Relaxed structures from a DFT study of P on Al's site in GaAlAs2 (P-4m2)

They can include metastable forms and reference structures, such as a clean host or a free molecule. Learned potentials proposed many of the starting structures, and made any amorphous part.

A periodic cell (Al23As48Ga24P, charge -1, atomic moments summing to 0.5 μB), relaxed in r2SCAN:
96
Lattice="8.0284 0 -11.3381 4.0142 12.0426 -5.6691 8.0284 4.0142 11.3381" pbc="T T T"
Al 10.041 10.044 -14.175
As 10.031 8.034 -12.765
As 10.034 12.059 -12.782
As 14.011 12.012 -12.74
Ga 12.048 8.04 -11.355
Ga 7.979 0.105 -11.27
Ga 7.995 3.902 -11.262
Ga 8.026 8.017 -11.334
Ga 8.051 12.038 -11.344
Ga 12.025 11.991 -11.342
As 8.025 5.997 -9.933
As 12.069 6.041 -9.931
As 8.022 10.029 -9.912
As 12.022 10.01 -9.888
As 16.053 14.04 -9.93
As 8.219 1.998 -9.785
Al 6.102 1.994 -8.606
Al 10.047 6.038 -8.559
Al 6.031 6.017 -8.503
Al 10.017 10.022 -8.481
Al 14.035 10.036 -8.485
As 6.022 3.981 -7.132
As 10.15 4.049 -7.107
As 6.01 8.028 -7.095
As 10.027 8.007 -7.082
As 14.044 8.033 -7.072
As 5.95 12.04 -7.097
As 10.003 12.04 -7.069
As 14.022 12.052 -7.083
Ga 8.037 3.927 -5.73
Ga 4.037 4.007 -5.671
Ga 8.014 8.019 -5.672
Ga 12.033 8.03 -5.653
Ga 7.945 12.013 -5.686
Ga 16.041 12.051 -5.674
Ga 12.1 4.069 -5.608
Ga 12.015 12.067 -5.642
As 8.027 1.965 -4.255
As 4.017 6.021 -4.255
As 8.051 5.973 -4.303
As 16.047 10.045 -4.252
As 4.007 10.056 -4.261
As 4.016 2.001 -4.246
As 12.051 6.061 -4.188
As 8.005 10.026 -4.239
As 12.032 10.042 -4.243
As 12.003 14.048 -4.186
As 16.056 14.053 -4.25
Al 6.045 6.005 -2.87
Al 2.019 2.017 -2.817
Al 6.02 1.992 -2.838
Al 10.036 2.009 -2.842
Al 10.017 6.02 -2.825
Al 14.06 6.04 -2.799
Al 5.993 10.04 -2.818
Al 10.023 10.042 -2.834
Al 14.043 10.036 -2.828
Al 18.057 10.042 -2.844
Al 14.048 14.053 -2.839
As 1.953 4.034 -1.427
As 6.04 4.012 -1.448
As 10.013 4.008 -1.418
As 14.042 4.013 -1.424
As 6.027 8.007 -1.442
As 10.014 8.032 -1.422
As 14.053 8.044 -1.404
As 10.012 12.031 -1.408
As 14.047 12.045 -1.421
Ga 3.996 4.11 -0.094
Ga 8.017 3.987 0.027
Ga 12.033 4.019 -0.013
Ga 8.013 8.023 0.008
Ga 12.031 8.02 -0.006
Ga 7.983 11.99 0.01
Ga 12.03 12.034 -0.006
As 4.104 2.087 1.272
As 8.032 6.013 1.424
As 12.044 6.015 1.417
As 12.043 10.028 1.423
As 12.032 14.045 1.415
As 8.024 10.005 1.461
Al 6.039 6.036 2.846
Al 10.045 6.02 2.835
Al 10.041 10.025 2.849
Al 10.022 14.055 2.831
Al 14.033 14.053 2.831
Al 5.924 2.047 2.913
P 3.165 2.115 3.399
As 10.027 12.044 4.244
As 10.055 4.014 4.251
As 6.063 4.064 4.29
As 10.045 8.019 4.26
Ga 8.065 4.034 5.69
Ga 8.032 8.029 5.681
Ga 12.031 12.06 5.674
As 8.038 6.032 7.116

A periodic cell (Al23As48Ga24P, charge +1, atomic moments summing to 0.5 μB), relaxed in r2SCAN:
96
Lattice="8.0284 0 -11.3381 4.0142 12.0426 -5.6691 8.0284 4.0142 11.3381" pbc="T T T"
As 10.028 8.032 -12.765
As 10.024 12.035 -12.755
As 14.045 12.029 -12.74
Ga 12.035 8.039 -11.352
Ga 8.046 4.047 -11.348
Ga 12.007 12.059 -11.322
As 8.036 2.008 -9.92
As 8.018 6.033 -9.92
As 12.049 6.036 -9.919
As 8.026 10.033 -9.915
As 12.042 10.038 -9.921
As 16.059 14.051 -9.899
Al 6.018 2.007 -8.467
P 10.034 2.013 -8.502
Al 10.033 6.031 -8.537
Al 10.031 10.034 -8.504
Al 14.044 10.041 -8.502
As 6.007 4.023 -7.088
As 10.034 4.025 -7.077
As 6.014 8.029 -7.095
As 10.035 8.017 -7.094
As 14.046 8.031 -7.095
As 6.021 12.041 -7.105
As 10.028 12.045 -7.083
As 14.042 12.043 -7.085
Ga 7.992 4.004 -5.658
Ga 12.077 3.998 -5.655
Ga 8.022 8.021 -5.684
Ga 12.042 8.022 -5.673
Ga 4.036 12.009 -5.675
Ga 8.011 12.008 -5.68
Ga 12.037 12.035 -5.662
Ga 16.05 12.039 -5.67
As 4.008 2.007 -4.251
As 8.031 6.02 -4.251
As 12.024 14.047 -4.252
As 8.026 2.012 -4.233
As 4.013 6.022 -4.246
As 12.035 6.017 -4.249
As 4.004 10.024 -4.246
As 8.032 10.022 -4.248
As 12.043 10.024 -4.244
As 16.05 10.036 -4.249
As 16.041 14.045 -4.247
Al 6.018 10.024 -2.862
Al 6.006 2.006 -2.832
Al 10.035 2.009 -2.819
Al 6.018 6.021 -2.837
Al 10.034 6.015 -2.831
Al 14.053 6.016 -2.839
Al 10.04 10.026 -2.835
Al 14.051 10.028 -2.83
Al 18.058 10.046 -2.846
Al 14.035 14.05 -2.833
Al 18.048 14.048 -2.839
Al 10.039 14.05 -2.808
As 2.007 4.02 -1.436
As 6.017 4.011 -1.417
As 10.035 4.015 -1.411
As 14.056 4.025 -1.406
As 6.022 8.037 -1.424
As 10.038 8.023 -1.422
As 14.053 8.015 -1.414
As 10.036 12.036 -1.424
As 14.042 12.041 -1.426
Ga 8.025 4.018 0.005
Ga 12.044 4.011 0.008
Ga 3.999 4.053 -0.014
Ga 8.03 8.024 -0.005
Ga 12.043 8.029 0.003
Ga 12.043 12.04 0.003
Ga 8.057 12.055 0.017
Ga 16.048 12.054 -0.01
As 4.014 2.011 1.404
As 8.038 6.024 1.424
As 12.063 6.021 1.422
As 8.017 10.032 1.415
As 12.036 10.035 1.422
As 12.038 14.047 1.42
Al 6.029 6.029 2.832
Al 10.048 6.024 2.837
Al 10.028 10.038 2.832
Al 14.04 10.04 2.832
Al 14.045 14.042 2.825
Al 10.047 14.054 2.849
As 6.027 4.021 4.245
As 10.031 4.016 4.246
As 10.027 8.031 4.245
As 10.029 12.042 4.246
Ga 8.033 4.014 5.673
Ga 12.027 4.01 5.674
Ga 8.021 8.032 5.666
Ga 12.025 8.032 5.672
Ga 12.035 12.033 5.661
As 8.025 6.023 7.084
Al 10.03 6.023 8.492

A periodic cell (Al23As48Ga24P), relaxed in r2SCAN:
96
Lattice="8.0284 0 -11.3381 4.0142 12.0426 -5.6691 8.0284 4.0142 11.3381" pbc="T T T"
As 10.03 8.029 -12.761
As 10.03 12.037 -12.758
As 14.023 11.96 -12.678
Ga 8.037 4.041 -11.351
Ga 12.041 8.037 -11.344
Ga 12.011 12.021 -11.309
As 8.003 2.03 -9.944
As 8.03 6.032 -9.915
As 12.048 6.03 -9.923
As 8.028 10.041 -9.914
As 12.037 10.028 -9.897
As 16.055 14.049 -9.912
Al 6.023 2.005 -8.491
P 10.045 1.994 -8.51
Al 10.039 6.036 -8.515
Al 10.035 10.028 -8.496
Al 14.05 10.032 -8.5
As 6.017 4.016 -7.092
As 6.016 8.028 -7.095
As 10.032 8.025 -7.087
As 14.046 8.027 -7.086
As 6.026 12.041 -7.097
As 10.042 12.037 -7.1
As 14.046 12.043 -7.092
As 10.027 4.085 -7.049
Ga 8.01 4.009 -5.662
Ga 12.05 4.01 -5.663
Ga 8.026 8.026 -5.674
Ga 12.038 8.023 -5.667
Ga 4.028 12.033 -5.674
Ga 8.038 12.034 -5.686
Ga 12.04 12.048 -5.673
Ga 16.05 12.042 -5.675
As 8.035 6.022 -4.25
As 12.037 10.041 -4.252
As 16.055 10.04 -4.251
As 16.06 14.053 -4.252
As 4.018 2.011 -4.249
As 8.022 2.006 -4.242
As 4.018 6.029 -4.249
As 12.051 6.021 -4.239
As 4.017 10.04 -4.244
As 8.03 10.041 -4.247
As 12.044 14.055 -4.248
Al 6.019 2.007 -2.829
Al 10.033 2.007 -2.835
Al 6.03 6.021 -2.842
Al 10.039 6.018 -2.832
Al 14.058 6.024 -2.825
Al 6.022 10.014 -2.83
Al 10.036 10.032 -2.834
Al 14.045 10.038 -2.843
Al 14.053 14.042 -2.843
Al 18.062 14.046 -2.84
As 2.009 4.018 -1.434
As 6.034 4.024 -1.431
As 10.04 4.013 -1.417
As 14.056 4.013 -1.419
As 6.019 8.013 -1.423
As 10.035 8.027 -1.418
As 14.047 8.039 -1.422
As 10.021 12.044 -1.423
As 14.045 12.043 -1.423
Ga 4.024 4.047 -0.035
Ga 8.031 4.018 0.001
Ga 12.049 4.019 0.001
Ga 8.024 8.027 -0.001
Ga 12.044 8.03 0.001
Ga 8.029 12.029 0.02
Ga 12.034 12.041 -0.006
Ga 16.048 12.051 -0.003
As 4.067 2.039 1.35
As 8.029 6.026 1.424
As 12.049 6.027 1.427
As 8.035 10.026 1.438
As 12.04 10.04 1.422
As 12.037 14.055 1.414
Al 6.023 2.008 2.829
Al 6.022 6.022 2.833
Al 10.036 6.019 2.833
Al 10.039 10.027 2.841
Al 14.048 10.036 2.829
Al 10.035 14.046 2.832
Al 14.044 14.045 2.825
As 6.017 4.014 4.244
As 10.034 4.01 4.24
As 10.031 12.041 4.247
As 10.034 8.024 4.252
Ga 8.027 4.018 5.659
Ga 12.033 4.012 5.667
Ga 8.024 8.028 5.667
Ga 12.037 8.032 5.668
Ga 12.036 12.046 5.664
As 8.027 6.024 7.09
Al 10.038 6.018 8.494
Al 10.035 10.04 8.492

A periodic cell (Al23As48Ga24P, charge -1, atomic moments summing to 0.5 μB), relaxed in r2SCAN:
96
Lattice="8.0284 0 -11.3381 4.0142 12.0426 -5.6691 8.0284 4.0142 11.3381" pbc="T T T"
Al 10.038 10.036 -14.172
As 10.048 8.031 -12.76
As 10.041 12.027 -12.744
As 14.015 11.973 -12.708
Ga 8.085 4.046 -11.384
Ga 8.033 8.031 -11.344
Ga 12.05 8.029 -11.322
Ga 12.028 11.998 -11.292
As 7.953 2.003 -10.04
As 8.034 6.025 -9.918
As 12.059 6.006 -9.941
As 8.033 10.038 -9.92
As 12.019 10.007 -9.859
As 16.06 14.057 -9.932
Al 6.093 2.007 -8.469
Al 10.059 6.03 -8.529
Al 6.031 10.042 -8.508
Al 10.018 10.034 -8.469
Al 14.055 10.033 -8.505
P 9.102 2.001 -7.935
As 6.031 4.037 -7.081
As 6.03 8.036 -7.094
As 10.027 8.019 -7.082
As 14.061 8.031 -7.088
As 6.081 12.041 -7.098
As 14.061 12.048 -7.103
As 10.04 12.059 -7.097
As 10.033 4.101 -7.037
Ga 12.074 4.018 -5.689
Ga 8.032 8.041 -5.653
Ga 12.046 8.038 -5.675
Ga 4.059 12.008 -5.729
Ga 16.059 12.046 -5.676
Ga 12.047 12.061 -5.689
Ga 8.03 4.067 -5.64
Ga 8.074 12.164 -5.609
As 4.026 2.016 -4.255
As 8.04 2.019 -4.26
As 4.022 6.033 -4.252
As 12.057 6.03 -4.251
As 4.016 10.04 -4.258
As 8.049 10.071 -4.269
As 12.044 10.053 -4.257
As 12.048 14.064 -4.261
As 16.064 14.058 -4.251
As 8.017 6.064 -4.198
As 16.066 10.046 -4.242
Al 6.04 10.034 -2.871
Al 14.047 14.055 -2.851
Al 2.017 2.006 -2.837
Al 6.046 2.016 -2.842
Al 10.039 2.016 -2.846
Al 2.025 6.02 -2.833
Al 6.015 6.034 -2.809
Al 10.048 6.033 -2.832
Al 14.063 6.03 -2.832
Al 10.036 10.042 -2.835
Al 14.047 10.041 -2.843
As 10.043 12.074 -1.456
As 2.069 4.018 -1.43
As 6.034 4.02 -1.428
As 10.06 4.023 -1.424
As 14.055 4.014 -1.43
As 10.056 8.036 -1.414
As 14.061 8.04 -1.418
As 6.014 8.054 -1.42
As 14.057 12.052 -1.43
Ga 8.041 4.02 -0.018
Ga 12.059 4.038 0.014
Ga 8.034 8.036 -0.012
Ga 12.059 8.021 0.019
Ga 8.047 12.059 -0.032
Ga 12.036 12.058 -0.023
Ga 4.066 3.907 0.057
As 8.023 6.033 1.414
As 8.03 10.053 1.407
As 12.045 10.055 1.412
As 12.046 14.059 1.419
As 3.838 2.022 1.548
As 12.061 6.031 1.461
Al 5.95 2.017 2.728
Al 6.014 6.023 2.83
Al 10.03 6.025 2.821
Al 10.036 10.035 2.824
Al 14.047 10.042 2.832
Al 10.033 14.05 2.821
As 6.037 4 4.219
As 10.035 4.019 4.238
As 10.032 8.031 4.244
As 10.036 12.043 4.238
Ga 8.026 4.016 5.652
Ga 12.039 4.013 5.662
Ga 8.034 8.032 5.673
Ga 12.045 8.038 5.658
Ga 12.045 12.044 5.656
As 8.035 6.023 7.087

A periodic cell (Al11As24Ga12P, charge -1, atomic moments summing to 0.5 μB), relaxed in r2SCAN:
48
Lattice="-4.0142 -8.0284 -5.6691 4.0142 -8.0284 5.6691 -8.0284 4.0142 5.6691" pbc="T T T"
Al -5.994 -5.985 -2.833
P -2.39 -5.982 -2.487
As -1.97 -12.058 -1.43
As -1.972 -8.187 -1.395
As -5.981 -8.003 -1.434
As -5.99 -3.987 -1.414
As -1.978 -3.775 -1.373
Ga -3.979 -12.026 -0.004
Ga -7.992 -8.008 -0.021
Ga -3.971 -8.05 -0.006
Ga -7.993 -3.938 0.049
Ga -3.976 -3.934 0.007
As -0.029 -14.022 1.369
As -3.994 -10.037 1.442
As 0.041 -10.026 1.436
As -7.984 -6.009 1.398
As -3.957 -5.999 1.372
As 0.032 -5.991 1.375
As 0.046 -1.959 1.446
As -8.178 -1.979 1.517
As -4.026 -1.954 1.46
Al -6.004 -10.023 2.843
Al -1.971 -10.019 2.842
Al -9.978 -6.065 2.821
Al -5.966 -6.005 2.802
Al -1.965 -6.003 2.808
Al -6.089 -1.973 2.808
Al -1.98 -1.971 2.828
As -5.97 -8 4.228
As -1.98 -8.001 4.234
As 2.036 -7.966 4.238
As -5.995 -3.994 4.212
As -1.965 -3.989 4.219
As -6.001 0.028 4.239
As -5.982 -12.028 4.25
Ga -7.975 -7.995 5.649
Ga -3.982 -3.993 5.631
Ga -7.989 -12.023 5.653
Ga -3.978 -8.059 5.702
Ga 0.026 -8.007 5.666
Ga -7.996 -4.027 5.655
Ga -8.001 0.081 5.667
As -3.979 -5.99 7.057
As 0.019 -6 7.089
As -3.984 -1.993 7.07
Al -1.99 -5.993 8.498
Al -5.971 -5.924 8.483
Al -5.997 -1.983 8.487

A periodic cell (Al11As24Ga12P, charge -1, atomic moments summing to 0.4 μB), relaxed in r2SCAN:
48
Lattice="-4.0142 -8.0284 -5.6691 4.0142 -8.0284 5.6691 -8.0284 4.0142 5.6691" pbc="T T T"
Al -2.014 -9.97 -2.75
Al -6.012 -6.05 -2.824
As -2.04 -7.925 -1.47
As -2.034 -12.032 -1.424
As -6.04 -8.03 -1.379
As -6.008 -4.04 -1.428
As -2.054 -3.836 -1.263
Ga -4.02 -12.052 0.027
Ga -0.032 -12.049 0.011
Ga -3.985 -8.057 0
Ga -0.082 -8.046 -0.014
Ga -8.022 -4.075 -0.018
Ga -0.026 -0.028 0.013
Ga -4.061 -3.993 0.085
Ga -0.025 -3.966 0.078
As -7.944 -2.057 1.334
As -0.049 -14.065 1.379
As -0.02 -10.049 1.436
As -8.06 -6.047 1.447
As -4.035 -6.041 1.442
As -0.011 -6.024 1.419
As -4.035 -10.049 1.457
As -4.043 -1.979 1.487
As 0.007 -1.972 1.496
P -10.004 -1.602 2.648
Al -6.041 -6.04 2.847
Al -2.01 -6.012 2.833
Al -6.04 -10.054 2.861
Al -2.015 -10.047 2.853
Al 1.971 -10.018 2.861
Al 1.981 -6.005 2.856
Al -6.051 -2.014 2.876
Al -2.019 -1.998 2.876
As -2.006 -8.018 4.235
As 1.99 -8.003 4.249
As -6.048 -12.073 4.256
As -6.045 -8.042 4.261
As -6.062 -4.036 4.264
As -2.023 -4.022 4.268
As -6.072 -0.001 4.28
Ga -4.011 -8.056 5.656
Ga -0.009 -8.035 5.683
Ga -4.046 -4.037 5.684
Ga -4.047 -0.023 5.693
As -4.049 -6.053 7.1
As -0.017 -6.037 7.114
As -4.035 -2.032 7.112
Al -2.038 -6.042 8.511

A periodic cell (Al11As24Ga12P, charge +2), relaxed in HSE06:
48
Lattice="-4.0142 -8.0284 -5.6691 4.0142 -8.0284 5.6691 -8.0284 4.0142 5.6691" pbc="T T T"
Al -6.033 -6.011 -2.766
P -2.014 -6.018 -2.839
As -2.014 -7.959 -1.474
As -2.022 -4.085 -1.473
As -1.994 -12.031 -1.402
As -6.04 -8.044 -1.437
As -6.053 -3.984 -1.407
Ga -4.011 -12.033 0
Ga -4.07 -7.988 0.001
Ga -8.085 -4.057 -0.002
Ga -4.072 -4.057 0.014
As -3.989 -10.013 1.391
As -0.014 -10.002 1.416
As -8.031 -6.034 1.414
As -4.021 -6.026 1.441
As -4.037 -2.023 1.394
As -0.037 -2.046 1.396
As 0.057 -14.042 1.459
As -0.004 -6.026 1.458
As -8.101 -2.007 1.46
Al -6.004 -10.018 2.808
Al -2.017 -10.013 2.84
Al -10.047 -6.045 2.777
Al -6.035 -6.012 2.837
Al -2.037 -2.03 2.831
Al -2.022 -6.029 2.866
Al -6.016 -2.021 2.878
As -6.02 -12.033 4.212
As -6.019 -8.024 4.228
As -2.001 -4.017 4.25
As -6.003 0 4.234
As -2.02 -8.04 4.28
As 2.016 -8.038 4.272
As -6.007 -4.022 4.253
Ga -7.987 -7.97 5.662
Ga -4.054 -7.975 5.669
Ga 0 -8.026 5.68
Ga -7.982 -3.964 5.676
Ga -3.995 -3.999 5.674
Ga -7.982 -0.061 5.666
Ga -4.016 -0.019 5.677
Ga -7.988 3.965 5.658
As -3.984 -6.003 7.092
As 0.047 -6.015 7.08
As -4.009 -2.009 7.097
Al -6.003 -5.995 8.45
Al -1.969 -6.025 8.494
Al -6 -2.008 8.52

A periodic cell (Al11As24Ga12P, charge +1, net moment 1 μB), relaxed in HSE06:
48
Lattice="-4.0142 -8.0284 -5.6691 4.0142 -8.0284 5.6691 -8.0284 4.0142 5.6691" pbc="T T T"
Al -6.014 -6.013 -2.793
P -2.001 -6.018 -2.82
As -1.993 -12.047 -1.404
As -6.033 -8.036 -1.429
As -2.021 -8.049 -1.44
As -6.042 -3.994 -1.413
As -2.024 -3.987 -1.433
Ga -4.011 -12.036 -0.003
Ga -4.046 -8.017 0.004
Ga -8.064 -4.051 -0.001
Ga -4.049 -4.023 0.008
As 0.033 -14.048 1.432
As -4.001 -10.029 1.412
As -0.011 -10.016 1.423
As -8.033 -6.038 1.422
As -4.014 -6.021 1.422
As -0.003 -6.025 1.435
As -8.052 -2.01 1.412
As -4.038 -2.012 1.417
As -0.024 -2.021 1.416
Al -6.015 -10.027 2.819
Al -2.013 -10.021 2.843
Al -10.046 -6.051 2.807
Al -6.024 -6.015 2.828
Al -2.014 -6.023 2.845
Al -2.029 -2.017 2.838
Al -6.033 -2.012 2.865
As -6.02 -12.04 4.22
As -6.02 -8.024 4.227
As -6.014 -4.022 4.247
As -2.003 -4.017 4.245
As -6.022 0.007 4.241
As -2.011 -8.028 4.262
As 2.014 -8.024 4.266
Ga -7.995 -7.996 5.67
Ga -4.038 -7.993 5.66
Ga 0 -8.029 5.678
Ga -8.011 -3.992 5.665
Ga -4.003 -4.01 5.669
Ga -8.013 -0.023 5.671
Ga -4.019 -0.012 5.669
Ga -7.998 3.986 5.661
As -3.997 -6.012 7.091
As 0.035 -6.015 7.083
As -4.013 -2.01 7.09
Al -6.014 -5.989 8.476
Al -1.98 -6.024 8.492
Al -6.008 -2.007 8.515

A periodic cell (Al11As24Ga12P), relaxed in HSE06:
48
Lattice="-4.0142 -8.0284 -5.6691 4.0142 -8.0284 5.6691 -8.0284 4.0142 5.6691" pbc="T T T"
Al -2.017 -10.049 -2.849
Al -5.978 -6.02 -2.778
As -2.026 -4.185 -1.551
As -1.98 -12.062 -1.403
As -6.042 -8.035 -1.409
As -2.013 -8.044 -1.409
As -5.954 -3.999 -1.429
Ga -3.998 -12.022 0.003
Ga -4.058 -7.948 0.026
Ga -7.976 -4.034 -0.049
Ga -0.136 -3.968 -0.048
Ga -3.9 -3.942 -0.043
As 0.049 -14.068 1.415
As -3.991 -9.998 1.404
As 0.02 -9.986 1.427
As -8.028 -6.016 1.415
As -0.015 -5.963 1.432
As -4.007 -5.947 1.425
As -8.068 -2.034 1.419
As -0.027 -2.012 1.433
As -4.067 -1.984 1.451
P -10.033 -3.117 2.095
Al -6.008 -10.034 2.82
Al -1.994 -10.024 2.836
Al -6.019 -5.999 2.818
Al 1.997 -6.028 2.844
Al -2.032 -2.009 2.84
Al 2.002 -10.107 2.934
Al -2.015 -6.036 2.86
Al -6.051 -1.987 2.909
As -6.003 -12.034 4.237
As -6.016 -8.014 4.219
As 1.975 -8.037 4.234
As -2.023 -8.043 4.296
As -6.008 -4.016 4.26
As -2.004 -4.016 4.259
As -6.066 0.029 4.284
Ga 3.99 -8.055 5.639
Ga -7.979 -7.965 5.676
Ga -4.067 -7.975 5.696
Ga 0.006 -8.01 5.703
Ga -4 -4.017 5.698
Ga -7.987 -3.945 5.698
Ga -4.042 0.001 5.681
As -4.024 -6.005 7.141
As 0.055 -5.993 7.107
As -4.018 -2.003 7.102
Al -1.977 -6.02 8.507

A periodic cell (Al11As24Ga12P, charge -1, net moment 1 μB), relaxed in HSE06:
48
Lattice="-4.0142 -8.0284 -5.6691 4.0142 -8.0284 5.6691 -8.0284 4.0142 5.6691" pbc="T T T"
Al -5.972 -6.037 -2.939
Al -2.059 -10.024 -2.796
As -6.06 -8.02 -1.457
As -1.945 -3.996 -1.47
As -2.05 -12.069 -1.448
As -2.077 -8.017 -1.443
As -6.09 -4.053 -1.45
Ga -4.056 -4.095 -0.052
Ga -4.059 -8.101 -0.025
Ga -0.091 -8.093 -0.019
Ga -8.037 -7.981 -0.012
Ga -8.134 -4.039 -0.041
Ga -0.092 -15.957 0.069
Ga -0.088 -12.168 0.058
As -7.989 -1.916 1.268
As -4.069 -10.086 1.429
As -0.046 -10.091 1.409
As -4.054 -6.076 1.395
As -8.084 -5.995 1.438
As -0.037 -6.027 1.353
As -4.051 -2.065 1.395
As -0.025 -1.956 1.446
As 0.165 -14.058 1.55
Al -2.047 -10.066 2.823
Al -6.073 -10.038 2.831
Al -6.059 -6.004 2.813
Al -2.026 -6.015 2.785
Al 1.943 -6.039 2.808
Al -2.045 -2.008 2.818
Al -6.115 -1.971 2.857
P -8.852 -1.875 3.413
As -6.138 -12.042 4.233
As 1.959 -8.052 4.221
As -6.127 -8.012 4.215
As -2.037 -8.027 4.189
As -6.084 -4.012 4.232
As -2.051 -4.021 4.217
As -6.019 0.051 4.238
Ga -4.08 -7.925 5.551
Ga -4.06 -3.981 5.635
Ga -0.038 -4.047 5.644
Ga -0.047 -8.071 5.655
Ga -8.008 0.074 5.688
As -0.024 -6.052 7.068
As -4.034 -5.992 7.052
As -4.059 -1.981 7.067
Al -6.05 -6.015 8.437
Al -2.029 -6.001 8.48

A periodic cell (Al11As24Ga12P, charge -2), relaxed in HSE06:
48
Lattice="-4.0142 -8.0284 -5.6691 4.0142 -8.0284 5.6691 -8.0284 4.0142 5.6691" pbc="T T T"
Al -5.956 -6.063 -2.916
Al -2.093 -9.994 -2.707
As -2.172 -7.919 -1.51
As -1.916 -3.988 -1.497
As -2.055 -12.089 -1.44
As -6.047 -8.041 -1.418
As -6.089 -4.074 -1.443
Ga -0.182 -8.065 -0.103
Ga -4.035 -4.15 -0.057
Ga -8.159 -4.061 -0.052
Ga -4.025 -8.223 -0.017
Ga -8 -7.933 0.035
Ga -0.097 -15.973 0.09
Ga -0.087 -12.168 0.069
As -7.964 -1.926 1.191
As -0.045 -6.019 1.325
As -0.053 -10.059 1.379
As -4.068 -6.14 1.389
As -4.077 -2.1 1.401
As -4.097 -10.152 1.491
As -8.11 -5.97 1.495
As -0.034 -1.963 1.476
As 0.181 -14.065 1.563
Al -2.036 -10.093 2.822
Al -6.056 -5.978 2.817
Al -2.033 -6.013 2.757
Al 1.927 -6.041 2.798
Al -2.07 -2.009 2.826
Al -6.104 -10.054 2.862
Al -6.149 -1.9 2.883
P -8.628 -1.667 3.333
As -6.171 -12.074 4.231
As -6.129 -8 4.212
As -2.014 -8.026 4.155
As 1.958 -8.049 4.223
As -6.101 -3.98 4.231
As -2.059 -4.032 4.22
As -5.954 0.09 4.283
Ga -4.054 -7.932 5.517
Ga -4.077 -3.981 5.635
Ga -0.048 -8.106 5.658
Ga -0.043 -4.077 5.657
Ga -7.984 0.101 5.679
As -4.036 -6.007 7.039
As -0.013 -6.085 7.073
As -4.063 -1.976 7.069
Al -6.054 -6.007 8.43
Al -2.031 -6.015 8.474

A periodic cell (Al11As24Ga12P, charge -4), relaxed in HSE06:
48
Lattice="-4.0142 -8.0284 -5.6691 4.0142 -8.0284 5.6691 -8.0284 4.0142 5.6691" pbc="T T T"
Al -5.9 -5.95 -2.944
P -2.083 -7.566 -2.818
As -2.02 -4.321 -1.657
As -2.028 -11.913 -1.588
As -5.93 -7.984 -1.502
As -6.015 -3.984 -1.434
As -2.002 -8.621 -0.805
Ga -3.965 -11.976 -0.053
Ga -7.954 -8.021 -0.09
Ga -3.891 -3.941 -0.131
Ga -0.103 -12.03 -0.045
Ga -0.05 -15.944 0.101
Ga -7.998 -3.912 0.072
Ga -4.079 -7.981 0.182
Ga 0.064 -7.997 0.203
As -8.001 -6.044 1.341
As -0.088 -2.06 1.287
As -4.049 -5.874 1.45
As 0.048 -5.883 1.4
As -4.033 -1.968 1.382
As 0.169 -13.923 1.45
As -4.085 -10.064 1.53
As 0.093 -10.07 1.498
As -8.244 -1.954 1.518
Al -10.099 -5.824 2.618
Al -6.125 -1.967 2.709
Al -1.969 -10.016 2.816
Al -6.064 -5.99 2.849
Al -1.975 -5.939 2.772
Al -1.996 -1.982 2.78
Al 2.053 -10.177 2.946
Al -6.07 -10.044 2.931
As -1.96 -7.948 4.139
As 2.044 -8.026 4.19
As -6.094 -3.951 4.233
As -2.026 -3.969 4.244
As -6.006 0.01 4.18
As -6.044 -12.055 4.312
As -6.016 -7.981 4.258
Ga -8.149 0.013 5.479
Ga 0.029 -7.98 5.614
Ga -3.907 -8.097 5.674
Ga -4.069 -4.008 5.659
As -4.019 -6.019 7.069
As 0.031 -5.968 7.061
As -4.003 -1.989 7.067
Al -1.999 -5.976 8.476
Al -6.009 -1.963 8.511

A periodic cell (Al11As24Ga12P, charge -3, net moment 1 μB), relaxed in HSE06:
48
Lattice="-4.0142 -8.0284 -5.6691 4.0142 -8.0284 5.6691 -8.0284 4.0142 5.6691" pbc="T T T"
Al -5.923 -5.978 -2.919
As -2.004 -11.936 -1.575
As -2.011 -4.281 -1.612
As -5.989 -7.992 -1.462
As -5.988 -3.994 -1.457
As -2.062 -8.583 -0.849
Ga -3.957 -11.986 -0.061
Ga -0.112 -3.986 -0.138
Ga -3.895 -3.936 -0.11
Ga -0.071 -12.065 -0.021
Ga -7.969 -3.912 0.018
Ga -0.055 -15.983 0.053
Ga -4.134 -7.982 0.186
Ga 0.048 -8.017 0.163
As -7.993 -6.011 1.346
As -0.068 -2.032 1.339
As 0.04 -5.916 1.397
As -4.028 -1.969 1.4
As -8.15 -1.929 1.426
As 0.142 -14.007 1.459
As -4.081 -10.065 1.512
As 0.078 -10.085 1.475
As -4.038 -5.888 1.451
Al -10.067 -5.769 2.648
Al -6.105 -1.964 2.729
Al -1.976 -10.017 2.811
Al -6.054 -5.992 2.846
Al -1.973 -5.951 2.783
Al 2.014 -5.994 2.85
P -10.014 -3.385 2.826
Al -2.005 -1.983 2.807
Al 2.039 -10.175 2.937
Al -6.068 -10.059 2.914
As -6.027 -7.998 4.246
As -1.962 -7.96 4.157
As 2.022 -8.043 4.187
As -6.087 -3.959 4.229
As -2.023 -3.978 4.247
As -6.031 0.02 4.194
As -6.035 -12.065 4.302
Ga -3.94 -8.049 5.627
Ga 0.026 -7.987 5.631
Ga -3.999 0.011 5.613
Ga -4.059 -4.012 5.661
As -4.025 -6.026 7.071
As 0.034 -5.97 7.059
As -4.011 -1.995 7.073
Al -1.996 -5.982 8.468
